Relaxed structures from a DFT study of the gas-phase protolysis Al(CH3)2Cl + H2O2 → Al(CH3)2(OOH) + HCl

They can include metastable forms and fragments. Learned potentials proposed many of the starting structures.

The reactants' complex (1 Al, 2 C, 1 Cl, 8 H and 2 O atoms, singlet), relaxed in ωB97X-D3(BJ):
14
pbc="F F F"
Al -0.179 -0.037 0.377
C 1.544 -0.384 1.225
H 1.391 -0.846 2.216
H 2.134 0.532 1.4
H 2.167 -1.086 0.644
C -1.398 -1.37 -0.334
H -1.984 -1.843 0.472
H -0.866 -2.176 -0.868
H -2.121 -0.923 -1.037
Cl -1.191 1.747 1.121
O 0.511 0.929 -1.263
H 1.305 1.461 -1.083
O -0.404 1.856 -1.836
H -0.908 2.139 -1.033
